Relaxed structures: HfSc on amorphous Al2O3

The learned potential PET-MAD made the oxide and the electrode by melting and quenching. DFT then relaxed the atoms toward forces of 0.1 eV/Å.

A periodic stack of oxide and electrode (Al58Hf26O87Sc25), relaxed in r2SCAN:
196
Lattice="10.5 0 0 0 10.5 0 0 0 26.718" pbc="T T T"
Al 3.107 9.019 0.06
Al 2.377 5.959 0.186
O 8.785 2.087 0.397
Al 1.45 2.749 0.385
Al 4.605 1.13 0.507
O 3.181 2.192 0.509
O 0.723 6.511 0.454
Al 8.198 9.842 0.545
O 8.982 5.507 0.604
O 8.655 8.069 0.614
O 6.263 6.309 0.707
O 0.145 3.657 1.202
O 0.909 0.939 1.278
Al 4.995 5.285 1.441
Al 7.253 7.469 1.543
O 6.588 9.059 1.544
O 3.379 5.879 1.719
O 2.695 8.918 1.692
Al 10.4 5.336 1.771
O 5.488 1.244 2.033
O 8.305 0.22 2.111
Al 8.884 1.902 2.176
O 7.746 3.087 2.841
O 5.693 4.381 2.764
Al 6.488 10.324 2.769
Al 0.794 0.466 2.962
O 1.097 5.793 3.033
O 9.236 5.246 3.21
O 7.188 6.745 3.154
O 0.346 9.213 3.244
Al 6.049 2.494 3.289
Al 2.187 8.922 3.311
Al 7.509 4.85 3.366
Al 2.823 6.004 3.401
O 10.168 1.717 3.526
O 2.273 0.122 3.937
O 6.8 1.016 4.09
O 5.638 9.217 4.053
O 4.731 6.459 4.258
Al 6.145 7.526 4.343
O 2.577 7.562 4.327
O 3.144 4.588 4.436
Al 10.449 5.674 4.377
O 5.078 2.939 4.742
Al 5.018 4.752 4.889
Al 10.171 8.875 4.855
Al 10.314 2.494 5.147
O 6.971 4.628 5.089
O 0.318 4.199 5.237
O 10.35 7.151 5.314
O 8.579 9.475 5.267
Al 7.83 0.596 5.397
Al 5.163 9.745 5.728
Al 2.169 0.4 5.811
O 1.442 2.116 5.776
O 8.679 2.146 5.798
Al 2.104 3.986 5.783
Al 3.522 6.907 5.846
O 4.073 0.633 5.879
O 0.589 9.95 5.882
O 6.638 7.679 6.003
Al 4.726 2.222 6.311
Al 7.559 3.558 6.44
O 2.107 5.812 6.426
O 4.139 8.473 6.491
O 6.653 10.356 6.549
O 4.704 5.667 6.607
Al 7.742 8.795 6.93
O 3.372 3.247 6.957
Al 0.683 6.857 7.021
O 6.299 2.477 7.114
O 8.621 4.373 7.542
Sc 0.274 9.763 7.921
Hf 5.855 6.996 7.988
O 8.72 9.897 8.081
Sc 1.933 1.962 8.314
Al 8.673 6.089 8.333
Sc 3.549 4.894 8.368
Sc 3.332 9.168 8.363
Sc 7.264 0.928 8.481
Sc 9.529 3.553 9.253
Sc 1.01 6.536 9.68
Sc 8.149 8.516 9.744
Sc 4.732 2.226 10.046
Hf 6.667 5.022 10.243
Hf 10.215 0.975 10.528
Sc 4.045 7.072 10.618
Hf 5.547 9.839 10.823
Hf 1.745 3.384 10.877
Sc 2.62 0.323 11.163
Hf 7.323 2.062 11.436
Hf 9.193 5.964 11.392
Sc 0.49 8.52 11.878
Sc 4.4 4.42 12.075
Hf 6.533 7.278 12.371
Sc 8.221 9.849 12.571
Sc 9.87 3.276 12.707
Hf 1.623 5.86 12.658
Hf 4.815 1.216 13.039
Hf 3.69 8.605 13.242
Hf 0.507 0.582 13.375
Sc 7.17 4.571 13.489
Hf 2.398 3.107 14.056
Hf 8.995 7.097 14.134
Hf 7.86 1.592 14.701
Sc 4.047 5.868 14.692
Sc 6.198 9.474 14.877
Hf 1.314 8.048 15.078
Hf 2.811 0.273 15.306
Hf 5.184 3.013 15.279
Sc 10.44 4.778 15.274
Hf 9.286 9.663 15.659
Hf 0.164 1.826 15.975
Hf 6.657 6.597 16.098
Hf 7.817 3.841 16.433
Hf 3.959 8.334 16.586
Sc 2.159 5.624 17.097
Sc 5.467 0.857 17.296
Hf 9.826 7.176 17.271
Sc 2.64 2.558 17.432
Hf 1.076 9.891 17.584
Hf 8.516 1.176 17.765
Sc 5.129 4.357 17.952
Sc 7.07 8.796 17.97
Sc 9.822 4.063 18.637
O 3.106 4.54 18.631
Al 7.404 6.043 18.62
O 6.934 0.236 18.965
Al 0.893 6.441 19.59
O 10.123 7.703 19.595
O 8.266 5.095 19.84
O 7.193 7.674 19.929
O 5.2 4.059 20.025
Al 3.647 5.037 20.294
Al 7.04 0.058 20.741
O 0.208 4.884 20.684
O 2.314 6.412 20.676
Al 8.825 8.093 20.703
Al 5.812 7.769 21.081
Al 5.67 2.914 21.23
O 4.628 6.389 21.285
O 5.5 9.584 21.314
O 8.435 9.678 21.257
Al 9.051 5.132 21.366
O 7.053 1.718 21.469
O 2.902 4.065 21.636
O 4.355 1.798 21.725
O 9.244 6.85 21.995
Al 1.253 4.557 22.081
Al 4.354 0.102 22.311
Al 2.959 6.72 22.334
O 8.862 3.784 22.389
O 6.607 7.106 22.514
Al 2.871 2.444 22.66
Al 8.177 2.273 22.82
O 5.788 3.802 22.766
O 2.629 0.444 22.874
O 1.175 3.016 22.979
Al 5.67 5.572 22.975
O 1.258 6.135 23.043
O 3.076 8.3 23.342
Al 10.336 7.197 23.358
O 0.212 9.002 23.514
O 9.513 1.236 23.572
O 4.055 5.989 23.668
O 5.256 0.411 23.813
Al 1.906 9.606 23.785
Al 5.423 2.239 24.047
Al 7.283 7.529 24.118
O 3.723 2.834 24.204
O 7.7 9.28 24.162
Al 9.281 10.039 24.175
O 7.194 2.164 24.266
Al 0.072 2.581 24.273
O 6.687 5.834 24.515
Al 4.104 7.441 24.607
O 9.199 7.071 24.731
O 5.648 8.175 24.888
O 9.847 3.884 25.085
Al 5.993 9.902 25.092
O 0.97 1.819 25.604
O 1.882 9.708 25.617
Al 3.741 3.352 25.915
O 5.358 2.176 25.966
O 9.62 10.09 25.98
Al 7.247 2.057 26.069
Al 6.433 5.176 26.057
O 3.208 7.342 26.099
O 7.041 0.262 26.249
O 2.235 4.291 26.317
Al 0.667 0.276 26.387
O 7.352 3.805 26.399
Al 9.632 6.892 26.436
O 4.479 10.065 26.415
O 4.778 4.667 26.49
Al 9.147 3.826 26.643

A periodic stack of oxide and electrode (Al58Hf26O87Sc25), relaxed in r2SCAN:
196
Lattice="10.5 0 0 0 10.5 0 0 0 26.3061" pbc="T T T"
O 1.911 4.086 0.02
O 7.413 10.242 0.103
O 9.707 0.764 0.261
O 2.089 1.393 0.45
O 7.008 2.392 0.522
O 6.623 7.426 0.7
Al 1.936 7.659 0.992
O 2.026 9.472 0.963
Al 0.177 9.736 1.049
Al 8.066 1.055 1.103
O 3.864 7.689 1.218
Al 6.722 4.102 1.35
O 0.152 2.927 1.439
O 4.931 3.401 1.403
Al 1.311 4.421 1.6
O 0.141 8.025 1.628
Al 2.275 0.476 1.933
O 1.989 6.15 1.938
O 10.225 5.128 2.309
Al 6.926 7.034 2.438
O 6.235 5.433 2.535
O 0.634 0.227 2.64
Al 9.523 3.553 2.58
O 7.796 3.641 2.726
O 8.426 0.682 2.751
Al 10.212 6.816 2.783
Al 3.964 3.071 2.889
Al 4.146 7.925 2.915
O 3.49 1.286 2.954
O 2.468 4 2.962
O 8.502 7.087 3.281
O 5.864 8.233 3.268
Al 9.858 0.849 3.735
Al 2.243 5.659 3.735
O 3.358 9.205 3.838
O 9.953 2.648 4.018
Al 6.701 4.283 4.065
O 3.801 6.56 4.055
O 0.872 6.824 4.098
O 5.074 3.512 4.267
Al 3.681 0.652 4.66
Al 6.021 9.151 4.815
O 5.525 0.373 4.887
O 6.732 5.882 5.043
Al 8.322 6.839 5.132
O 3.042 2.297 5.276
O 7.536 3.041 5.307
O 9.362 5.272 5.328
O 9.908 0.184 5.432
Al 9.256 3.506 5.445
O 1.708 4.903 5.392
Al 5.057 6.368 5.379
O 7.531 8.532 5.413
Al 3.057 8.539 5.517
Al 0.444 6.287 5.761
Al 6.623 1.559 5.882
O 4.874 8.13 5.892
Al 1.725 3.253 6.034
O 9.721 7.68 6.034
O 2.977 10.223 6.027
Al 4.303 3.402 6.097
Al 8.844 9.419 6.272
O 0.069 2.818 6.427
O 4.41 5.157 6.389
O 2.033 7.409 6.408
O 7.611 0.35 6.682
O 5.413 2.316 6.9
Al 10.492 1.117 7.037
O 2.796 3.529 7.431
Sc 2.737 5.633 7.625
Al 2.486 0.053 7.766
Sc 0.648 8.036 7.981
O 9.295 9.261 8.033
Sc 5.284 8.881 8.186
Hf 8.021 0.624 8.821
Sc 5.275 1.885 8.974
Sc 2.257 2.745 9.327
Hf 0.284 0.129 9.504
Sc 8.573 8.286 9.749
Hf 9.948 2.829 9.954
Sc 7.762 4.88 9.954
Sc 3.024 7.453 10.186
Sc 3.255 10.419 10.314
Hf 0.693 5.591 10.368
Sc 4.305 4.59 10.69
Hf 6.112 10.098 10.678
Hf 5.915 7.143 10.806
Hf 7.428 2.168 11.407
Hf 0.659 8.411 11.592
Hf 8.63 6.823 12.307
Sc 8.928 10.164 12.263
Hf 1.117 1.109 12.366
Sc 4.456 1.739 12.438
Hf 6.526 4.769 12.733
Hf 9.618 3.788 12.808
Hf 3.298 9.325 13.011
Sc 2.274 3.826 13.11
Hf 4.108 6.475 13.085
Hf 6.331 8.889 13.265
Sc 1.118 6.293 13.607
Hf 6.714 1.424 14.34
Hf 0.892 9.395 14.599
Hf 9.714 1.368 14.915
Hf 4.962 3.803 14.985
Hf 2.395 1.602 15.146
Hf 9.299 7.076 15.18
Hf 7.862 4.23 15.365
Hf 6.213 6.772 15.459
Hf 0.227 4.035 15.593
Sc 4.83 9.855 15.588
Hf 7.811 9.55 15.711
Sc 3.123 7.367 15.819
Hf 2.747 4.369 16.389
Al 2.602 9.854 17.241
Sc 10.291 9.613 17.262
Sc 7.739 1.541 17.397
Sc 4.527 1.786 17.365
Sc 0.792 6.532 17.506
Sc 8.099 7.408 17.799
Sc 1.061 1.926 17.857
Sc 5.508 4.9 17.946
Sc 5.324 8.526 18.276
Sc 8.925 4.507 18.4
O 1.315 10.292 18.65
O 4.426 1.748 19.399
O 7.174 0.794 19.489
O 7.302 8.365 19.484
O 1.794 2.34 19.784
O 4.564 4.338 19.809
Al 8.309 9.874 19.787
O 9.651 0.865 19.918
Al 8.515 2.261 20.028
O 4.821 9.576 20.044
Al 5.54 0.686 20.201
O 9.705 3.748 20.159
Al 0.52 10.328 20.225
Al 3.449 2.973 20.251
Al 7.364 6.681 20.338
O 10.009 8.848 20.352
O 5.391 6.918 20.632
Al 0.804 3.428 20.752
O 2.163 4.488 21.08
Al 5.286 5.225 21.101
O 7.016 4.996 21.213
Al 4.616 8.365 21.25
O 8.124 9.905 21.706
O 5.876 1.155 21.84
O 8.158 2.366 21.825
Al 9.272 8.513 21.929
O 7.975 7.312 21.989
O 0.967 10.442 21.998
O 3.78 2.731 22.094
O 3.102 8.476 22.197
Al 8.051 4.081 22.293
O 0.515 2.699 22.383
Al 3.057 4.278 22.548
Al 7.548 0.837 22.66
O 4.583 5.171 22.733
O 5.492 8.744 22.73
Al 1.586 9.021 22.887
Al 0.228 1.134 23.146
O 9.46 4.79 23.1
O 0.098 8.075 23.142
Al 4.936 1.79 23.229
Al 6.889 7.865 23.282
O 9.145 0.576 23.747
Al 0.353 3.917 23.656
Al 4.02 9.236 23.712
O 3.847 0.529 23.791
O 1.938 4.734 23.819
O 7.18 4.134 23.855
O 6.462 0.838 24.143
Al 5.551 4.891 24.28
O 6.397 6.56 24.402
O 7.906 8.554 24.547
O 2.317 9.348 24.46
O 1.203 1.416 24.569
O 4.908 3.144 24.657
Al 8.626 4.567 24.901
Al 0.037 7.523 24.909
O 9.994 3.391 25.129
Al 2.686 0.548 25.24
O 9.282 6.322 25.242
O 4.962 8.827 25.216
Al 8.812 10.057 25.206
Al 2.516 5.385 25.402
O 4.26 5.811 25.446
Al 5.902 10.336 25.502
O 1.578 6.913 25.64
Al 7.656 6.892 25.66
O 10.184 9.045 25.702
O 4.592 0.783 26.239
Al 0.533 2.208 26.165
Al 4.965 7.328 26.18
Al 5.249 2.398 26.27
O 7.478 5.009 26.294

A periodic stack of oxide and electrode (Al58Hf26O87Sc25), relaxed in r2SCAN:
196
Lattice="10.5 0 0 0 10.5 0 0 0 26.9269" pbc="T T T"
O 8.711 8.202 0.013
O 1.094 0.865 0.281
Al 7.016 8.775 0.511
O 8.785 1.793 0.557
O 6.155 7.271 0.624
Al 6.999 5.74 0.733
Al 9.898 7.08 0.838
Al 2.613 1.403 1.24
O 5.436 4.915 1.199
Al 4 6.131 1.174
Al 10.345 1.528 1.312
Al 2.365 8.753 1.45
O 8.505 6.211 1.734
O 0.896 7.671 1.723
Al 7.77 1.092 1.937
O 6.438 2.146 1.924
O 3.542 2.779 1.859
O 7.265 9.805 2.032
Al 5.229 3.335 2.075
O 3.648 7.698 2.176
O 2.676 10.361 2.227
O 2.743 5.274 2.259
O 1.08 2.201 2.456
O 9.359 1.014 2.813
Al 1.571 6.422 2.947
Al 2.909 3.634 3.327
O 0.058 5.599 3.297
Al 8.874 6.174 3.467
O 4.752 4.025 3.647
Al 7.219 8.994 3.623
Al 0.142 1.612 3.899
O 8.62 7.87 3.901
Al 2.753 0.252 3.964
Al 3.972 7.821 4.022
O 5.891 8 4.127
O 3.195 1.92 4.29
O 2.1 7.379 4.335
O 1.086 0.297 4.654
O 1.953 4.357 4.708
O 3.759 9.513 4.691
Al 0.04 4.649 4.843
O 8.603 5.088 4.817
O 10.252 2.858 5.041
O 5.956 1.639 5.053
Al 5.035 4.825 5.127
O 4.409 6.451 5.125
O 7.708 9.863 5.136
Al 4.374 1.951 5.619
Al 8.763 8.472 5.604
Al 5.962 7.233 5.873
Al 7.081 0.807 6.041
O 0.12 6.001 6.045
Al 1.397 7.335 6.032
O 10.398 8.668 6.045
O 4.184 3.688 6.244
O 6.309 5.335 6.225
Al 0.931 10.071 6.291
Al 2.51 4.361 6.447
O 7.754 7.332 6.485
O 8.541 1.553 6.65
Al 8.131 5.415 6.598
Al 3.839 9.542 6.581
O 2.202 8.885 6.686
O 3.721 0.801 6.81
Al 10.062 2.429 6.844
O 5.242 8.509 6.863
O 2.334 6.037 7.065
O 1.149 3.467 7.159
O 0.515 0.84 7.428
O 6.267 0.824 7.642
Sc 0.273 5.278 8
Sc 5.589 4.359 8.171
Sc 7.773 1.747 8.582
Sc 4.599 1.012 8.834
Al 5.415 8.54 8.792
Sc 1.464 2.361 8.939
Sc 3.128 6.414 8.974
Hf 8.292 7.425 8.976
Sc 10.423 10.136 9.302
Hf 8.438 4.683 9.692
Hf 5.854 6.236 10.412
Hf 3.662 3.798 10.479
Hf 3.161 9.11 10.525
Hf 7.504 9.791 10.701
Sc 0.595 7.059 10.787
Hf 9.428 1.865 11.139
Hf 6.456 3.062 11.161
Hf 2.079 1.293 11.605
Hf 8.352 7.026 12.038
Hf 4.891 0.507 12.123
Hf 1.177 4.174 12.091
Hf 3.216 6.475 12.195
Hf 10.101 9.563 12.431
Sc 5.747 8.346 12.908
Sc 8.729 4.054 13.129
Hf 5.979 5.372 13.147
Hf 3.926 3.082 13.322
Hf 7.691 0.842 13.355
Hf 2.5 9.357 13.415
Hf 0.337 6.795 13.833
Sc 0.084 1.762 13.981
Hf 8.327 8.685 14.834
Hf 3.879 5.448 15.047
Hf 5.715 0.187 15.226
Sc 6.319 3.2 15.367
Hf 2.865 1.226 15.475
Sc 1.422 4.029 15.492
Hf 4.204 8.258 15.512
Sc 6.719 6.425 15.722
Sc 0.558 9.698 15.749
Sc 9.181 4.604 16.292
Sc 8.444 1.07 16.466
Hf 1.565 7.01 16.473
Sc 3.712 3.49 17.41
Sc 6.459 8.868 17.603
Sc 9.163 7.277 17.737
Sc 1.014 1.852 17.799
Sc 3.046 9.632 17.81
Sc 5.631 1.329 18.008
Hf 4.016 6.631 17.952
Sc 6.792 4.82 18.263
O 9.604 1.323 18.405
Sc 0.735 5.293 18.927
Al 8.854 10.263 19.08
Al 8.571 2.554 19.367
O 7.251 6.268 19.767
O 9.85 6.578 19.93
O 10.339 9.535 19.947
O 2.969 10.111 19.973
O 4.112 6.358 20.088
O 5.466 1.23 20.223
O 1.493 1.712 20.181
O 7.301 3.746 20.182
Al 3.811 8.336 20.208
O 5.653 8.918 20.239
O 8.046 0.924 20.31
Al 3.536 1.498 20.283
O 9.778 3.662 20.393
Al 1.266 10.424 20.436
O 4.155 3.398 20.48
Al 8.587 5.225 20.475
Al 5.856 2.927 20.759
O 1.741 4.635 20.789
Al 6.753 7.61 20.75
Al 9.755 8.116 20.861
Al 6.664 10.383 20.936
Al 3.469 4.965 20.976
Al 0.835 3.143 21.101
O 8.103 8.678 21.146
O 3.233 8.043 21.97
O 1.213 10.125 22.145
O 3.49 1.264 22.181
O 8.583 5.84 22.218
O 6.09 7.157 22.305
O 0.238 7.669 22.332
O 5.938 2.863 22.504
O 6.146 10.467 22.634
O 0.937 2.517 22.745
O 4.09 5.301 22.667
Al 4.428 7.066 22.904
Al 1.747 8.521 22.972
Al 2.012 0.869 23.118
Al 10.063 6.242 23.1
Al 5.022 1.413 23.156
Al 7.322 6.633 23.534
Al 5.274 4.19 23.558
O 0.352 5.022 24.069
O 6.409 5.314 24.204
O 4.285 2.928 24.305
O 7.413 8.422 24.274
Al 5.923 9.459 24.264
O 2.338 9.67 24.252
Al 0.671 3.204 24.389
O 2.025 7.132 24.355
O 4.655 8.086 24.392
O 4.853 0.391 24.587
O 9.019 6.657 24.559
O 1.704 1.53 24.805
Al 8.958 8.466 25.172
O 10.297 9.534 25.162
O 9.584 3.28 25.271
Al 3.149 8.116 25.375
Al 3.088 2.55 25.472
O 1.994 3.947 25.544
Al 9.453 5.107 25.525
Al 1.752 5.759 25.556
Al 1.306 10.287 25.679
O 6.601 2.223 25.829
Al 5.457 0.978 26.13
Al 8.097 2.893 26.247
O 6.293 9.888 26.299
O 3.169 6.502 26.525
O 8.001 4.709 26.57
O 0.164 5.981 26.551
O 3.77 1.468 26.715
O 2.428 9.126 26.67

A periodic stack of oxide and electrode (Al58Hf26O87Sc25), relaxed in r2SCAN:
196
Lattice="10.5 0 0 0 10.5 0 0 0 26.2181" pbc="T T T"
Al 7.365 6.923 0.064
Al 4.554 5.315 0.331
O 4.918 3.382 0.583
O 2.777 5.521 0.807
Al 0.379 2.189 0.987
Al 1.871 7.484 1.028
O 3.453 8.532 1.031
Al 6.555 2.955 1.137
O 0.172 6.382 1.088
O 6.572 8.397 1.112
O 4.119 0.766 1.187
O 1.054 3.758 1.217
Al 2.56 10.201 1.193
Al 8.125 0.589 1.487
O 1.151 9.103 1.729
O 7.979 6.571 1.841
Al 4.96 8.124 1.807
O 1.585 1.202 1.854
O 6.593 1.335 1.911
O 9.438 1.741 1.982
O 5.167 6.296 1.959
O 7.088 4.123 2.208
O 8.746 9.627 2.199
Al 1.728 5.035 2.306
Al 9.624 6.073 2.491
Al 7.687 8.265 2.496
Al 5.1 0.718 2.831
O 2.089 6.802 2.772
Al 10.359 9.155 2.894
Al 6.519 5.537 2.958
O 5.177 9.427 3.084
Al 2.283 2.189 3.174
O 2.907 3.87 3.155
O 9.634 7.612 3.429
O 0.2 5.022 3.471
Al 9.961 1.466 3.641
O 3.544 1.16 3.726
O 7.118 8.12 4.175
O 10.387 10.328 4.166
O 0.866 2.298 4.279
O 7.895 5.706 4.316
O 5.455 5.099 4.422
Al 2.497 7.178 4.406
O 5.792 1.344 4.478
Al 3.785 4.496 4.609
O 8.622 1.458 4.706
O 4.105 7.681 4.781
Al 5.504 8.79 4.824
Al 8.636 7.274 4.955
O 2.373 5.525 5.12
Al 0.611 5.051 5.242
Al 4.183 1.412 5.42
Al 7.104 1.718 5.542
Al 6.848 4.957 5.556
O 1.607 8.129 5.578
Al 9.213 10.463 5.712
O 4.047 3.229 5.751
O 9.99 6.298 5.927
O 9.215 8.698 5.888
Al 0.961 2.041 6.103
O 7.093 3.348 6.191
O 2.505 1.252 6.253
O 0.66 3.76 6.458
O 7.588 0.338 6.634
Al 0.2 7.954 6.657
Sc 3.447 8.303 6.752
O 10.297 0.867 6.865
O 7.274 5.842 7.05
Hf 5.807 9.894 7.743
Al 3.378 0.775 7.791
Sc 4.066 3.567 7.8
Sc 9.214 5.98 8.106
Sc 7.15 3.81 8.274
Al 0.986 3.929 8.405
O 2.422 7.716 8.368
Sc 8.376 0.88 8.523
Hf 6.214 6.903 8.574
Sc 0.676 0.653 8.883
Sc 3.198 6.259 9.518
Sc 0.624 7.93 9.522
Hf 3.139 9.401 9.565
Hf 5.445 1.521 9.751
Sc 9.333 3.287 10.31
Hf 8.259 8.767 10.269
Sc 2.625 2.656 10.395
Hf 5.355 4.393 10.694
Hf 7.899 6.003 10.859
Hf 5.469 9.043 10.907
Sc 0.62 5.396 11.22
Sc 7.797 0.996 11.614
Hf 0.018 10.062 11.757
Hf 2.618 7.76 12.095
Hf 2.896 0.192 12.278
Hf 4.993 2.154 12.59
Hf 0.671 2.259 12.803
Hf 7.583 3.919 12.872
Sc 5.521 6.453 12.882
Sc 9.516 7.433 13.035
Hf 2.849 4.695 13.205
Sc 7.113 9.21 13.492
Sc 10.173 4.516 14.517
Hf 4.123 9.028 14.5
Hf 8.741 1.552 14.6
Hf 1.531 7.032 14.721
Sc 1.171 10.17 14.682
Hf 2.972 2.097 14.807
Hf 5.495 3.955 14.803
Hf 5.81 1.012 15.228
Hf 7.472 6.354 15.19
Hf 4.429 6.334 15.859
Sc 9.213 9.074 15.898
Sc 2.172 4.614 16.337
Sc 6.112 8.877 16.657
Hf 8.052 3.769 16.77
Sc 0.305 1.744 16.876
Hf 3.412 0.245 16.962
Sc 9.947 6.204 17.169
Sc 2.077 8.076 17.253
Hf 7.686 1.019 17.623
Sc 4.928 3.117 17.559
O 8.606 5.138 18.344
Al 8.583 8.495 18.387
Sc 6.662 6.162 18.586
O 0.155 1.035 18.919
O 2.934 0.462 19.031
O 1.459 8.408 19.178
Al 1.282 10.188 19.233
O 7.868 1.579 19.702
O 4.717 2.864 19.84
O 8.177 7.394 19.765
Al 9.589 1.877 20.008
Al 6.584 2.812 20.045
Al 9.079 5.07 20.094
O 0.369 5.92 20.054
O 5.645 7.227 20.074
Al 3.348 1.677 20.181
O 10.081 3.531 20.218
O 2.352 3.108 20.517
O 7.349 4.369 20.473
Al 1.766 7.213 20.485
Al 1.13 4.388 20.666
O 2.862 5.659 20.765
Al 6.99 8.052 20.923
Al 3.852 4.121 20.962
O 3.346 8.167 20.954
O 1.426 10.373 21.107
Al 4.407 6.788 21.34
O 7.077 9.694 21.298
O 5.208 5.143 21.525
O 3.884 0.745 21.644
O 9.426 1.032 21.581
Al 2.981 9.672 21.71
O 6.376 1.971 21.798
O 8.832 5.66 21.816
Al 7.648 0.685 21.869
Al 7.034 5.346 21.992
O 1.011 7.613 22.063
Al 0.377 0.514 22.375
O 0.732 4.707 22.38
Al 10.338 6.312 22.405
O 6.792 7.127 22.439
O 4.036 3.373 22.645
Al 4.844 1.819 22.738
O 4.445 6.69 23.243
O 1.002 1.952 23.28
O 2.838 9.237 23.394
Al 4.689 4.879 23.489
Al 0.261 3.562 23.608
O 6.573 4.62 23.615
O 7.787 0.534 23.675
O 0.439 10.036 23.836
O 9.055 3.18 23.928
Al 1.105 8.304 23.855
O 10.136 7.083 23.957
Al 5.92 7.423 24.041
O 4.553 1.201 24.441
O 5.451 9.192 24.47
Al 3.876 9.963 24.591
Al 1.266 0.995 24.811
Al 7.888 4.267 24.764
Al 7.19 9.736 24.801
Al 8.564 1.64 24.937
O 7.555 8.033 24.887
O 0.701 4.655 24.965
O 3.761 4.67 24.986
Al 10.422 6.244 25.486
O 1.433 7.54 25.485
O 2.344 2.441 25.617
O 8.577 5.646 25.623
O 5.795 6.307 25.624
O 2.464 10.423 25.624
O 10.293 1.555 25.675
O 7.512 2.874 25.845
Al 2.167 4.238 25.845
O 7.963 0.259 26.026
Al 4.012 1.977 26.053
